Relaxed point defects in LaScSe3 (Pnma)

Each is one defect in a periodic cell, named by the atoms that it adds and removes. Nearby atoms may have rearranged, and its site needn't be the most stable one. Unless it was free, the lattice is the bulk crystal's, which may come from another functional.

W in place of one La atom (La15Sc16Se48W, charge -1), loosely relaxed in r2SCAN:
80
Lattice="8.5083 -8.2165 0 8.5083 8.2165 0 0 0 14.1283" pbc="T T T"
Se 9.67 -5.307 0.285
Se 9.837 -1.076 0.289
Se 9.831 3.092 0.312
Se 1.304 -0.849 0.494
Sc 5.575 -5.072 0.693
Sc 14.271 -0.919 0.728
Sc 5.677 3.107 0.748
Sc 5.653 -1 0.762
W 8.186 -7.376 1.43
Se 12.651 -3.069 1.626
Se 12.622 1.05 1.642
Se 4.115 -3.068 1.662
Se 4.223 1.069 1.657
La 9.406 -3.25 2.546
La 9.207 1.002 2.506
La 9.299 5.233 2.598
Se 7.167 -5.47 2.814
Se 15.545 -0.912 3.002
Se 6.941 -1.098 3.058
Se 6.956 3.128 3.056
Se 11.166 -1.033 4.038
Se 11.335 -5.092 4.116
Se 2.788 -1.05 4.117
Se 11.165 3.074 4.058
La 13.508 -3.062 4.597
La 5.03 1.025 4.594
La 13.519 0.999 4.603
La 4.897 -3.039 4.718
Se 8.344 -3.16 5.435
Se 8.378 -7.18 5.492
Se 8.347 1.012 5.477
Se 8.368 5.174 5.48
Sc 9.933 -5.181 6.314
Sc 9.885 -1.068 6.327
Sc 1.413 -0.969 6.322
Sc 9.877 3.081 6.344
Se 5.596 -5.14 6.85
Se 5.617 -1.031 6.905
Se 14.11 -1.026 6.853
Se 5.622 3.089 6.871
Se 11.435 -3.077 7.332
Se 11.425 1.02 7.28
Se 11.425 5.132 7.341
Se 2.955 1.025 7.36
Sc 7.153 -3.093 7.823
Sc 7.14 1.034 7.843
Sc 15.67 1.026 7.798
Sc 7.136 5.139 7.817
Se 8.702 -5.133 8.682
Se 8.685 -1.034 8.696
Se 8.686 3.09 8.711
Se 8.686 7.183 8.685
La 12.02 -1.018 9.538
La 12.036 3.067 9.518
La 3.527 -1.014 9.595
La 3.511 3.065 9.577
Se 5.856 -3.074 10.118
Se 14.349 1.045 10.099
Se 5.844 5.121 10.108
Se 5.878 1.028 10.16
Se 10.146 -3.07 11.115
Se 10.101 1.025 11.12
Se 10.114 5.156 11.132
Se 1.601 0.997 11.158
La 7.718 7.147 11.524
La 7.864 -5.053 11.562
La 7.785 -1.02 11.687
La 7.794 3.087 11.7
Se 12.856 -1.044 12.512
Se 12.821 3.096 12.527
Se 4.332 -1.026 12.585
Se 4.378 3.078 12.56
Sc 11.416 -3.045 13.432
Sc 11.342 1.004 13.452
Se 15.436 1.082 13.516
Sc 11.331 5.122 13.452
Sc 2.816 1.074 13.552
Se 7.211 5.185 13.846
Se 7.148 -3.091 13.855
Se 7.207 1.021 13.887

W in place of one La atom (La15Sc16Se48W, atomic moments summing to 2.6 μB), relaxed in r2SCAN:
80
Lattice="8.5083 -8.2165 0 8.5083 8.2165 0 0 0 14.1283" pbc="T T T"
Se 9.823 -1.063 0.247
Se 9.825 3.113 0.248
Se 1.39 -0.796 0.549
Se 9.898 -5.38 0.551
Sc 5.644 -5.194 0.746
Sc 5.755 -1.192 0.692
Sc 14.152 -0.973 0.747
Sc 5.749 3.242 0.692
Se 4.123 -3.073 1.596
Se 12.627 -3.089 1.595
Se 4.415 1.025 1.572
Se 12.566 1.027 1.597
W 2.079 1.02 2.297
La 9.173 -3.24 2.53
La 9.259 1.022 2.467
La 9.175 5.285 2.531
Se 6.957 -1.066 3.03
Se 6.96 3.119 3.026
Se 6.744 -5.109 3.099
Se 15.25 -1.053 3.101
Se 11.227 -5.267 4.015
Se 11.118 -1.079 3.994
Se 2.723 -0.908 4.015
Se 11.114 3.124 3.992
La 4.994 -3.089 4.563
La 13.503 -3.085 4.561
La 13.495 1.033 4.551
La 5.138 1.032 4.665
Se 8.313 -7.196 5.406
Se 8.343 -3.143 5.458
Se 8.335 1.024 5.452
Se 8.343 5.188 5.46
Sc 9.853 -5.226 6.318
Sc 9.869 -1.06 6.291
Sc 1.346 -0.946 6.318
Sc 9.871 3.11 6.291
Se 5.536 -5.127 6.843
Se 14.043 -1.041 6.837
Se 5.619 -1.028 6.864
Se 5.617 3.077 6.869
Se 11.401 -3.136 7.263
Se 2.933 1.023 7.326
Se 11.384 1.024 7.257
Se 11.402 5.183 7.267
Sc 15.602 1.023 7.74
Sc 7.113 -3.112 7.799
Sc 7.111 5.16 7.8
Sc 7.166 1.024 7.851
Se 8.645 -5.169 8.666
Se 8.687 -1.067 8.684
Se 8.687 3.119 8.683
Se 8.645 7.218 8.666
La 11.967 -1.054 9.49
La 11.967 3.095 9.49
La 3.488 -1.023 9.552
La 3.489 3.069 9.552
Se 14.265 1.025 10.037
Se 5.826 -3.071 10.094
Se 5.874 1.026 10.136
Se 5.827 5.122 10.097
Se 10.066 -3.164 11.132
Se 1.599 1.021 11.117
Se 10.087 1.022 11.075
Se 10.069 5.207 11.133
La 7.607 -5.171 11.536
La 7.611 7.221 11.537
La 7.806 -1.044 11.645
La 7.809 3.098 11.646
Se 4.405 -1.061 12.538
Se 12.855 -1.061 12.498
Se 4.401 3.106 12.538
Se 12.855 3.108 12.498
Sc 11.363 -3.067 13.425
Sc 2.902 1.023 13.388
Sc 11.352 1.026 13.382
Sc 11.366 5.12 13.429
Se 15.582 1.024 13.698
Se 7.264 -3.21 13.869
Se 7.192 1.027 13.882
Se 7.262 5.259 13.868

W in place of one La atom (La15Sc16Se48W, charge +2, atomic moments summing to 0.9 μB), loosely relaxed in r2SCAN:
80
Lattice="8.5083 -8.2165 0 8.5083 8.2165 0 0 0 14.1283" pbc="T T T"
Se 9.819 -1.049 0.229
Se 9.821 3.097 0.228
Sc 5.804 -1.263 0.648
Sc 5.803 3.31 0.648
Se 9.881 -5.472 0.704
Se 1.381 -0.695 0.706
Sc 5.659 -5.214 0.763
Sc 14.169 -0.957 0.764
Se 4.097 -3.057 1.574
Se 12.603 -3.108 1.572
Se 4.489 1.024 1.57
Se 12.58 1.024 1.604
W 2.213 1.029 2.209
La 9.242 1.024 2.476
La 9.146 -3.175 2.574
La 9.146 5.225 2.573
Se 6.913 -1.056 3.027
Se 6.917 3.109 3.026
Se 6.732 -5.091 3.105
Se 15.243 -1.07 3.103
Se 11.21 -5.324 3.985
Se 11.088 -1.081 3.974
Se 2.697 -0.848 3.988
Se 11.086 3.125 3.975
La 4.978 -3.102 4.577
La 13.492 -3.065 4.575
La 13.488 1.029 4.571
La 5.169 1.028 4.761
Se 8.293 -7.19 5.388
Se 8.335 -3.137 5.452
Se 8.322 1.022 5.456
Se 8.335 5.181 5.453
Sc 9.824 -5.236 6.318
Sc 9.861 -1.061 6.283
Sc 1.314 -0.934 6.315
Sc 9.861 3.108 6.284
Se 5.528 -5.118 6.859
Se 5.61 -1.034 6.891
Se 14.038 -1.048 6.857
Se 5.612 3.085 6.892
Se 11.397 -3.151 7.226
Se 11.387 1.023 7.226
Se 11.393 5.199 7.225
Se 2.928 1.024 7.298
Sc 15.601 1.025 7.718
Sc 7.112 -3.11 7.802
Sc 7.115 5.161 7.806
Sc 7.183 1.025 7.879
Se 8.648 -5.168 8.662
Se 8.695 -1.07 8.681
Se 8.693 3.12 8.682
Se 8.649 7.222 8.664
La 11.972 -1.054 9.444
La 11.973 3.099 9.438
La 3.504 -1.023 9.524
La 3.503 3.068 9.527
Se 14.272 1.025 10.006
Se 5.834 -3.064 10.106
Se 5.833 5.112 10.105
Se 5.88 1.025 10.158
Se 10.088 -3.155 11.128
Se 1.597 1.023 11.133
Se 10.117 1.021 11.065
Se 10.091 5.196 11.128
La 7.599 -5.182 11.494
La 7.595 7.229 11.495
La 7.843 -1.032 11.618
La 7.848 3.079 11.619
Se 12.917 -0.987 12.477
Se 12.917 3.029 12.478
Se 4.354 -1.086 12.567
Se 4.354 3.131 12.569
Sc 11.434 -2.92 13.362
Sc 2.928 1.023 13.358
Sc 11.342 1.022 13.394
Sc 11.439 4.966 13.361
Se 15.694 1.023 13.738
Se 7.302 -3.245 13.877
Se 7.173 1.024 13.876
Se 7.302 5.292 13.877

W in place of one La atom (La15Sc16Se48W, charge +2, atomic moments summing to 0.9 μB), relaxed in HSE06:
80
Lattice="8.5083 -8.2165 0 8.5083 8.2165 0 0 0 14.1283" pbc="T T T"
Se 9.81 -1.042 0.223
Se 9.812 3.088 0.222
Sc 5.812 -1.268 0.647
Sc 5.811 3.316 0.647
Se 9.885 -5.494 0.739
Se 1.384 -0.673 0.743
Sc 5.651 -5.209 0.754
Sc 14.16 -0.961 0.755
Se 4.088 -3.053 1.572
Se 12.594 -3.111 1.571
Se 4.507 1.025 1.571
Se 12.574 1.026 1.607
W 2.237 1.029 2.222
La 9.248 1.023 2.472
La 9.138 -3.169 2.574
La 9.142 5.217 2.575
Se 6.914 -1.052 3.028
Se 6.917 3.105 3.027
Se 6.708 -5.065 3.106
Se 15.219 -1.097 3.106
Se 11.21 -5.33 3.991
Se 11.092 -1.082 3.971
Se 2.698 -0.84 3.995
Se 11.089 3.123 3.972
La 4.978 -3.095 4.584
La 13.493 -3.075 4.583
La 13.497 1.029 4.579
La 5.176 1.029 4.765
Se 8.289 -7.192 5.397
Se 8.33 -3.133 5.452
Se 8.32 1.022 5.452
Se 8.331 5.178 5.452
Sc 9.823 -5.233 6.321
Sc 9.864 -1.06 6.282
Sc 1.314 -0.936 6.321
Sc 9.863 3.107 6.283
Se 5.528 -5.117 6.869
Se 14.036 -1.05 6.865
Se 5.609 -1.031 6.899
Se 5.61 3.08 6.902
Se 11.402 -3.149 7.223
Se 11.394 1.024 7.224
Se 11.401 5.196 7.223
Se 2.937 1.025 7.291
Sc 15.607 1.024 7.726
Sc 7.117 -3.107 7.805
Sc 7.118 5.158 7.807
Sc 7.19 1.025 7.88
Se 8.654 -5.164 8.668
Se 8.705 -1.069 8.682
Se 8.703 3.119 8.684
Se 8.654 7.217 8.67
La 11.968 -1.051 9.436
La 11.97 3.096 9.433
La 3.502 -1.025 9.514
La 3.5 3.07 9.518
Se 14.263 1.024 10.004
Se 5.831 -3.057 10.106
Se 5.829 5.107 10.104
Se 5.882 1.025 10.16
Se 10.084 -3.152 11.122
Se 1.597 1.023 11.124
Se 10.121 1.022 11.059
Se 10.086 5.194 11.121
La 7.582 -5.18 11.483
La 7.58 7.227 11.483
La 7.857 -1.027 11.619
La 7.86 3.077 11.619
Se 12.923 -0.983 12.462
Se 12.923 3.024 12.464
Se 4.342 -1.092 12.574
Se 4.343 3.136 12.576
Sc 11.432 -2.907 13.355
Sc 2.923 1.023 13.352
Sc 11.35 1.023 13.388
Sc 11.436 4.951 13.355
Se 15.686 1.023 13.711
Se 7.311 -3.251 13.87
Se 7.173 1.025 13.884
Se 7.312 5.3 13.869

W in place of one La atom (La15Sc16Se48W, charge +1, atomic moments summing to 1.8 μB), relaxed in HSE06:
80
Lattice="8.5083 -8.2165 0 8.5083 8.2165 0 0 0 14.1283" pbc="T T T"
Se 9.811 -1.051 0.224
Se 9.812 3.098 0.227
Se 9.869 -5.46 0.679
Sc 5.641 -5.191 0.746
Sc 5.755 -1.213 0.682
Sc 14.149 -0.976 0.746
Se 1.364 -0.717 0.678
Sc 5.754 3.261 0.682
Se 4.089 -3.067 1.592
Se 12.594 -3.097 1.59
Se 4.434 1.026 1.58
Se 12.568 1.026 1.601
W 2.109 1.026 2.298
La 9.149 -3.198 2.548
La 9.259 1.021 2.462
La 9.153 5.246 2.548
Se 6.946 -1.061 3.027
Se 6.949 3.115 3.026
Se 6.708 -5.075 3.103
Se 15.217 -1.087 3.102
Se 11.251 -5.318 4.02
Se 11.1 -1.08 3.984
Se 2.737 -0.854 4.02
Se 11.099 3.123 3.985
La 4.986 -3.09 4.58
La 13.498 -3.077 4.579
La 13.494 1.028 4.569
La 5.209 1.029 4.695
Se 8.314 -7.193 5.389
Se 8.346 -3.14 5.449
Se 8.338 1.022 5.449
Se 8.347 5.186 5.45
Sc 9.843 -5.229 6.325
Sc 9.869 -1.062 6.293
Sc 1.333 -0.94 6.326
Sc 9.867 3.111 6.294
Se 5.533 -5.123 6.861
Se 5.618 -1.027 6.877
Se 14.041 -1.044 6.858
Se 5.618 3.077 6.878
Se 11.407 -3.143 7.245
Se 11.392 1.025 7.241
Se 11.407 5.19 7.246
Se 2.939 1.024 7.311
Sc 15.612 1.025 7.724
Sc 7.121 -3.108 7.796
Sc 7.119 5.157 7.796
Sc 7.183 1.025 7.863
Se 8.648 -5.165 8.672
Se 8.697 -1.067 8.688
Se 8.694 3.119 8.689
Se 8.646 7.218 8.672
La 11.962 -1.051 9.459
La 3.487 -1.021 9.535
La 3.485 3.067 9.538
La 11.964 3.096 9.458
Se 14.258 1.024 10.005
Se 5.828 -3.061 10.092
Se 5.879 1.026 10.144
Se 5.827 5.112 10.093
Se 10.067 -3.156 11.129
Se 1.595 1.022 11.138
Se 10.103 1.022 11.067
Se 10.069 5.199 11.129
La 7.573 -5.176 11.503
La 7.576 7.224 11.503
La 7.823 -1.029 11.642
La 7.826 3.081 11.643
Se 4.376 -1.078 12.547
Se 12.886 -1.026 12.47
Se 12.884 3.071 12.473
Se 4.371 3.118 12.551
Sc 11.398 -2.988 13.388
Sc 2.923 1.018 13.393
Sc 11.354 1.024 13.382
Sc 11.398 5.037 13.391
Se 15.623 1.026 13.683
Se 7.277 -3.222 13.87
Se 7.174 1.026 13.901
Se 7.276 5.271 13.867

W in place of one La atom (La15Sc16Se48W, atomic moments summing to 2.7 μB), relaxed in HSE06:
80
Lattice="8.5083 -8.2165 0 8.5083 8.2165 0 0 0 14.1283" pbc="T T T"
Se 9.813 -1.066 0.235
Se 9.814 3.115 0.237
Se 9.901 -5.384 0.557
Se 1.392 -0.787 0.556
Sc 5.635 -5.191 0.74
Sc 5.755 -1.191 0.69
Sc 14.143 -0.977 0.742
Sc 5.751 3.24 0.688
Se 4.123 -3.076 1.595
Se 12.628 -3.088 1.594
Se 4.431 1.025 1.57
Se 12.562 1.027 1.599
W 2.103 1.021 2.306
La 9.17 -3.235 2.529
La 9.267 1.023 2.461
La 9.171 5.28 2.53
Se 6.96 -1.065 3.026
Se 6.959 3.119 3.026
Se 6.73 -5.1 3.099
Se 15.243 -1.063 3.097
Se 11.234 -5.271 4.018
Se 11.111 -1.079 3.994
Se 2.722 -0.902 4.016
Se 11.115 3.124 3.996
La 4.998 -3.08 4.567
La 13.506 -3.076 4.565
La 13.503 1.023 4.558
La 5.148 1.023 4.665
Se 8.308 -7.195 5.408
Se 8.346 -3.141 5.455
Se 8.338 1.024 5.451
Se 8.346 5.185 5.457
Sc 9.848 -5.226 6.32
Sc 9.872 -1.06 6.294
Sc 1.34 -0.945 6.32
Sc 9.874 3.109 6.297
Se 5.531 -5.124 6.851
Se 5.612 -1.025 6.878
Se 14.036 -1.042 6.853
Se 5.612 3.075 6.875
Se 11.407 -3.139 7.256
Se 2.938 1.023 7.313
Se 11.394 1.024 7.251
Se 11.408 5.187 7.259
Sc 15.603 1.024 7.739
Sc 7.117 -3.11 7.795
Sc 7.115 5.16 7.796
Sc 7.173 1.024 7.85
Se 8.645 -5.167 8.669
Se 8.691 -1.067 8.686
Se 8.689 3.119 8.686
Se 8.646 7.218 8.668
La 11.963 -1.054 9.491
La 3.485 -1.019 9.548
La 3.485 3.064 9.546
La 11.964 3.098 9.487
Se 14.256 1.026 10.026
Se 5.828 -3.07 10.091
Se 5.879 1.026 10.132
Se 5.828 5.12 10.092
Se 10.061 -3.165 11.136
Se 1.602 1.021 11.118
Se 10.093 1.022 11.076
Se 10.064 5.208 11.136
La 7.591 -5.181 11.535
La 7.593 7.23 11.534
La 7.809 -1.037 11.65
La 7.813 3.089 11.651
Se 4.406 -1.06 12.534
Se 12.849 -1.071 12.496
Se 4.404 3.103 12.533
Se 12.848 3.116 12.495
Sc 11.358 -3.086 13.431
Sc 2.902 1.024 13.388
Sc 11.356 1.025 13.38
Sc 11.359 5.135 13.434
Se 15.58 1.023 13.697
Se 7.269 -3.211 13.871
Se 7.203 1.025 13.898
Se 7.267 5.26 13.87

W in place of one La atom (La15Sc16Se48W, charge +3), loosely relaxed in HSE06:
80
Lattice="8.5083 -8.2165 0 8.5083 8.2165 0 0 0 14.1283" pbc="T T T"
Se 9.806 -1.042 0.232
Se 9.809 3.091 0.23
Sc 5.829 -1.302 0.638
Sc 5.826 3.348 0.637
Se 9.926 -5.51 0.783
Sc 5.666 -5.216 0.777
Sc 14.177 -0.954 0.778
Se 1.431 -0.664 0.772
Se 4.512 1.02 1.457
Se 4.086 -3.054 1.574
Se 12.595 -3.108 1.571
Se 12.585 1.025 1.608
W 2.328 1.02 2.21
La 9.249 1.025 2.485
La 9.12 -3.155 2.592
La 9.122 5.207 2.591
Se 6.872 -1.032 3.032
Se 6.88 3.086 3.029
Se 6.731 -5.074 3.119
Se 15.242 -1.088 3.119
Se 11.177 -5.378 4
Se 11.077 -1.088 3.969
Se 2.654 -0.787 4.007
Se 11.075 3.131 3.968
La 4.976 -3.102 4.582
La 13.492 -3.07 4.581
La 13.494 1.03 4.58
La 5.179 1.033 4.816
Se 8.252 -7.19 5.419
Se 8.304 -3.124 5.46
Se 8.301 1.023 5.466
Se 8.304 5.167 5.461
Sc 9.789 -5.237 6.332
Sc 9.853 -1.057 6.276
Sc 1.274 -0.936 6.337
Sc 9.853 3.102 6.277
Se 5.504 -5.107 6.872
Se 14.015 -1.058 6.867
Se 5.592 -1.029 6.919
Se 5.594 3.079 6.924
Se 11.39 -3.157 7.201
Se 11.389 1.024 7.209
Se 11.387 5.205 7.201
Se 2.912 1.023 7.286
Sc 15.572 1.026 7.737
Sc 7.098 -3.104 7.82
Sc 7.099 5.154 7.823
Sc 7.196 1.026 7.908
Se 8.633 -5.158 8.665
Se 8.703 -1.077 8.683
Se 8.704 3.126 8.683
Se 8.631 7.215 8.668
La 11.958 -1.046 9.438
La 11.96 3.092 9.434
La 3.508 -1.022 9.494
La 3.503 3.07 9.497
Se 14.252 1.025 10.017
Se 5.811 -3.047 10.118
Se 5.807 5.095 10.116
Se 5.879 1.025 10.172
Se 10.093 -3.156 11.129
Se 1.548 1.026 11.074
Se 10.12 1.022 11.067
Se 10.096 5.199 11.127
La 7.556 -5.165 11.474
La 7.552 7.212 11.476
La 7.873 -1.031 11.615
La 7.876 3.08 11.615
Se 12.938 -0.967 12.487
Se 12.938 3.009 12.487
Se 4.324 -1.089 12.585
Se 4.324 3.135 12.586
Sc 2.894 1.025 13.214
Sc 11.439 -2.883 13.355
Sc 11.344 1.023 13.401
Sc 11.443 4.928 13.354
Se 15.753 1.023 13.739
Se 7.331 -3.269 13.887
Se 7.178 1.024 13.878
Se 7.331 5.314 13.889

W in place of one La atom (La15Sc16Se48W, charge -1), relaxed in HSE06:
80
Lattice="8.5083 -8.2165 0 8.5083 8.2165 0 0 0 14.1283" pbc="T T T"
Se 9.65 -5.317 0.294
Se 9.835 -1.068 0.282
Se 9.819 3.089 0.296
Se 1.269 -0.823 0.491
Sc 5.604 -5.101 0.687
Sc 14.266 -0.91 0.727
Sc 5.646 -1.007 0.761
Sc 5.673 3.105 0.752
W 8.13 -7.367 1.488
Se 12.648 -3.074 1.623
Se 12.617 1.052 1.637
Se 4.116 -3.081 1.654
Se 4.232 1.064 1.652
La 9.391 -3.242 2.546
La 9.219 1.001 2.501
La 9.318 5.234 2.589
Se 7.117 -5.427 2.852
Se 15.532 -0.916 3.011
Se 6.944 -1.099 3.053
Se 6.962 3.135 3.05
Se 11.176 -1.025 4.039
Se 11.334 -5.092 4.124
Se 2.806 -1.057 4.125
Se 11.172 3.071 4.06
La 13.5 -3.076 4.603
La 5.035 1.034 4.598
La 13.549 1.015 4.598
La 4.913 -3.058 4.699
Se 8.357 -3.151 5.438
Se 8.385 -7.186 5.494
Se 8.352 1.012 5.474
Se 8.376 5.173 5.475
Sc 9.933 -5.179 6.319
Sc 9.893 -1.061 6.328
Sc 1.419 -0.977 6.326
Sc 9.886 3.081 6.345
Se 5.596 -5.14 6.863
Se 5.613 -1.031 6.901
Se 14.105 -1.028 6.858
Se 5.617 3.089 6.884
Se 11.444 -3.078 7.326
Se 11.437 1.022 7.28
Se 11.437 5.131 7.335
Se 2.966 1.024 7.354
Sc 7.155 -3.088 7.819
Sc 7.143 1.03 7.84
Sc 15.676 1.022 7.798
Sc 7.144 5.136 7.812
Se 8.703 -5.131 8.682
Se 8.691 -1.03 8.696
Se 8.688 3.087 8.711
Se 8.693 7.181 8.685
La 12.015 -1.025 9.536
La 12.023 3.077 9.523
La 3.516 -1.023 9.592
La 3.506 3.074 9.575
Se 5.864 -3.064 10.116
Se 14.344 1.045 10.089
Se 5.849 5.117 10.101
Se 5.871 1.025 10.153
Se 10.134 -3.076 11.121
Se 10.113 1.028 11.115
Se 10.104 5.148 11.132
Se 1.608 1.003 11.152
La 7.712 7.15 11.522
La 7.844 -5.065 11.56
La 7.785 -1.009 11.687
La 7.792 3.078 11.7
Se 12.857 -1.05 12.506
Se 12.821 3.113 12.512
Se 4.316 -1.031 12.589
Se 4.368 3.084 12.563
Sc 11.407 -3.045 13.433
Sc 11.361 1.007 13.441
Sc 11.328 5.113 13.449
Se 15.441 1.067 13.519
Sc 2.809 1.07 13.55
Se 7.165 -3.086 13.861
Se 7.215 1.02 13.891
Se 7.222 5.183 13.856

Mn in place of one Sc atom (La16MnSc15Se48, charge +4, atomic moments summing to 3.7 μB), loosely relaxed in r2SCAN:
80
Lattice="8.5083 -8.2165 0 8.5083 8.2165 0 0 0 14.1283" pbc="T T T"
Se 9.851 -5.228 0.1
Se 1.342 -0.936 0.099
Se 9.835 -1.022 0.23
Se 9.834 3.074 0.232
Sc 5.624 -1.022 0.731
Sc 5.619 3.071 0.729
Sc 5.633 -5.121 0.75
Sc 14.137 -1.042 0.751
Se 4.023 1.026 1.484
Se 4.088 -3.07 1.588
Se 12.595 -3.096 1.588
Se 12.633 1.028 1.608
La 9.251 -7.192 2.465
La 9.255 -3.088 2.504
La 9.233 1.023 2.495
La 9.25 5.135 2.506
Se 6.911 -5.124 3.04
Se 6.865 -1.013 3.045
Se 15.411 -1.034 3.042
Se 6.864 3.068 3.044
Se 11.142 -5.149 4.005
Se 2.632 -1.022 4.004
Se 11.141 -1.032 4.002
Se 11.136 3.079 4.001
La 4.988 -3.079 4.566
La 13.497 -3.088 4.568
La 4.982 1.034 4.588
La 13.515 1.031 4.567
Se 8.36 -7.192 5.455
Se 8.36 -3.084 5.471
Se 8.361 1.028 5.465
Se 8.359 5.134 5.472
Sc 9.883 -5.14 6.314
Sc 1.376 -1.023 6.314
Sc 9.89 -1.027 6.314
Sc 9.892 3.082 6.314
Se 5.592 -5.129 6.836
Se 5.59 -1.032 6.829
Se 14.101 -1.037 6.836
Se 5.587 3.082 6.838
Se 11.435 -3.087 7.292
Se 2.928 1.024 7.3
Se 11.443 1.026 7.29
Se 11.436 5.143 7.293
Sc 7.133 -3.088 7.836
Sc 7.13 1.026 7.82
Sc 15.645 1.028 7.81
Sc 7.134 5.138 7.833
Se 8.679 -5.16 8.693
Se 8.659 -1.026 8.661
Se 8.662 3.079 8.662
Se 8.674 7.213 8.693
La 3.533 -1.026 9.547
La 12.047 -1.033 9.544
La 3.537 3.071 9.544
La 12.047 3.081 9.545
Se 5.895 1.029 10.142
Se 14.39 1.029 10.116
Se 5.867 -3.03 10.157
Se 5.87 5.083 10.159
Se 10.148 -3.073 11.055
Se 10.161 1.023 11.07
Se 10.146 5.118 11.057
Se 1.693 1.022 11.201
La 7.766 -5.131 11.642
La 7.854 -1.017 11.631
La 7.856 3.075 11.635
La 7.762 7.188 11.643
Se 12.924 -1.023 12.519
Se 12.925 3.076 12.521
Se 4.257 -0.903 12.573
Se 4.261 2.961 12.565
Sc 11.376 -3.047 13.364
Mn 2.847 1.031 13.413
Sc 11.399 1.026 13.394
Sc 11.377 5.099 13.365
Se 7.191 -3.083 13.886
Se 7.161 1.026 13.87
Se 15.678 1.026 13.9
Se 7.191 5.14 13.89

Mn in place of one Sc atom (La16MnSc15Se48, charge +2, atomic moments summing to 3.8 μB), loosely relaxed in r2SCAN:
80
Lattice="8.5083 -8.2165 0 8.5083 8.2165 0 0 0 14.1283" pbc="T T T"
Se 9.827 -5.153 0.133
Se 1.317 -1.014 0.125
Se 9.835 -1.026 0.226
Se 9.834 3.076 0.233
Sc 5.626 -5.14 0.748
Sc 5.608 -1.014 0.727
Sc 5.609 3.066 0.727
Sc 14.135 -1.026 0.752
Se 4.012 1.028 1.507
Se 4.09 -3.077 1.601
Se 12.6 -3.092 1.602
Se 12.602 1.024 1.615
La 9.232 -7.2 2.419
La 9.251 -3.081 2.48
La 9.22 1.016 2.474
La 9.254 5.141 2.481
Se 6.903 -5.124 3.047
Se 6.866 -1.017 3.044
Se 15.408 -1.038 3.05
Se 6.864 3.07 3.049
Se 11.145 -5.15 4.008
Se 2.637 -1.017 4.005
Se 11.147 -1.034 4.007
Se 11.144 3.082 4.004
La 4.983 -3.07 4.583
La 13.492 -3.079 4.581
La 4.98 1.023 4.609
La 13.499 1.026 4.585
Se 8.35 -7.19 5.448
Se 8.351 -3.081 5.464
Se 8.351 1.026 5.458
Se 8.352 5.133 5.467
Sc 9.884 -5.139 6.317
Sc 1.379 -1.024 6.313
Sc 9.891 -1.027 6.313
Sc 9.892 3.078 6.314
Se 5.596 -5.127 6.839
Se 5.593 -1.03 6.845
Se 14.106 -1.034 6.846
Se 5.596 3.082 6.836
Se 11.439 -3.086 7.285
Se 2.931 1.026 7.279
Se 11.445 1.025 7.279
Se 11.436 5.137 7.288
Sc 7.14 -3.085 7.829
Sc 7.138 1.026 7.821
Sc 15.644 1.029 7.811
Sc 7.139 5.138 7.83
Se 8.684 -5.161 8.698
Se 8.675 -1.028 8.667
Se 8.675 3.079 8.667
Se 8.686 7.215 8.695
La 3.548 -1.02 9.528
La 12.048 -1.026 9.534
La 3.547 3.069 9.529
La 12.047 3.072 9.534
Se 5.875 -3.05 10.149
Se 5.892 1.028 10.132
Se 14.39 1.027 10.119
Se 5.872 5.106 10.148
Se 10.137 -3.073 11.058
Se 10.146 1.026 11.07
Se 10.137 5.121 11.057
Se 1.697 1.021 11.182
La 7.771 -5.135 11.665
La 7.837 -1.01 11.655
La 7.833 3.074 11.657
La 7.768 7.192 11.663
Se 4.321 -0.967 12.539
Se 12.931 -1.02 12.516
Se 4.325 3.02 12.537
Se 12.93 3.073 12.515
Sc 11.381 -3.053 13.372
Mn 2.869 1.029 13.399
Sc 11.389 1.026 13.389
Sc 11.379 5.102 13.372
Se 7.169 -3.082 13.881
Se 7.162 1.027 13.9
Se 15.68 1.025 13.907
Se 7.173 5.137 13.883

Mn in place of one Sc atom (La16MnSc15Se48, atomic moments summing to 3.8 μB), relaxed in r2SCAN:
80
Lattice="8.5083 -8.2165 0 8.5083 8.2165 0 0 0 14.1283" pbc="T T T"
Se 9.842 -5.146 0.152
Se 1.316 -1.066 0.206
Se 9.837 -1.028 0.212
Se 9.83 3.072 0.218
Sc 5.615 -5.138 0.74
Sc 5.575 -1.014 0.711
Sc 14.121 -1.033 0.743
Sc 5.575 3.076 0.701
Se 3.99 1.031 1.5
Se 4.086 -3.085 1.618
Se 12.578 -3.08 1.617
Se 12.601 1.027 1.63
La 9.267 -7.208 2.377
La 9.244 -3.092 2.447
La 9.222 5.133 2.447
La 9.217 1.021 2.455
Se 6.9 -5.132 3.03
Se 6.857 -1.013 3.03
Se 15.389 -1.029 3.042
Se 6.845 3.063 3.032
Se 11.159 -5.149 4.019
Se 2.659 -1.024 4.02
Se 11.144 -1.031 4.021
Se 11.143 3.078 4.019
La 4.988 -3.081 4.6
La 13.493 -3.086 4.602
La 4.983 1.033 4.63
La 13.5 1.033 4.604
Se 8.355 -7.191 5.427
Se 8.352 -3.088 5.44
Se 8.35 1.024 5.434
Se 8.354 5.138 5.439
Sc 9.884 -5.142 6.321
Sc 1.38 -1.017 6.318
Sc 9.879 -1.031 6.324
Sc 9.88 3.082 6.323
Se 5.604 -5.131 6.859
Se 5.596 -1.034 6.856
Se 14.114 -1.028 6.853
Se 5.6 3.087 6.859
Se 11.433 -3.082 7.28
Se 2.931 1.029 7.287
Se 11.436 1.026 7.273
Se 11.432 5.135 7.28
Sc 7.156 -3.088 7.814
Sc 7.15 1.026 7.803
Sc 15.661 1.028 7.801
Sc 7.163 5.147 7.809
Se 8.697 -5.161 8.713
Se 8.675 -1.026 8.688
Se 8.675 3.08 8.688
Se 8.702 7.222 8.712
La 3.541 -1.032 9.522
La 12.045 -1.021 9.518
La 3.557 3.085 9.53
La 12.04 3.072 9.522
Se 5.877 -3.068 10.122
Se 5.885 1.023 10.107
Se 14.397 1.031 10.108
Se 5.886 5.146 10.105
Se 10.133 -3.072 11.071
Se 10.129 1.026 11.09
Se 10.128 5.117 11.078
Se 1.703 1.017 11.196
La 7.79 -5.135 11.696
La 7.796 -1.021 11.671
La 7.765 3.082 11.67
La 7.799 7.18 11.709
Se 4.358 -0.987 12.508
Se 12.928 -1.017 12.498
Se 4.408 3.076 12.482
Se 12.922 3.075 12.502
Sc 11.402 -3.066 13.366
Mn 2.899 1.034 13.379
Sc 11.394 1.027 13.395
Sc 11.374 5.118 13.389
Se 7.167 -3.077 13.905
Se 7.156 1.024 13.913
Se 15.687 1.021 13.929
Se 7.156 5.122 13.919
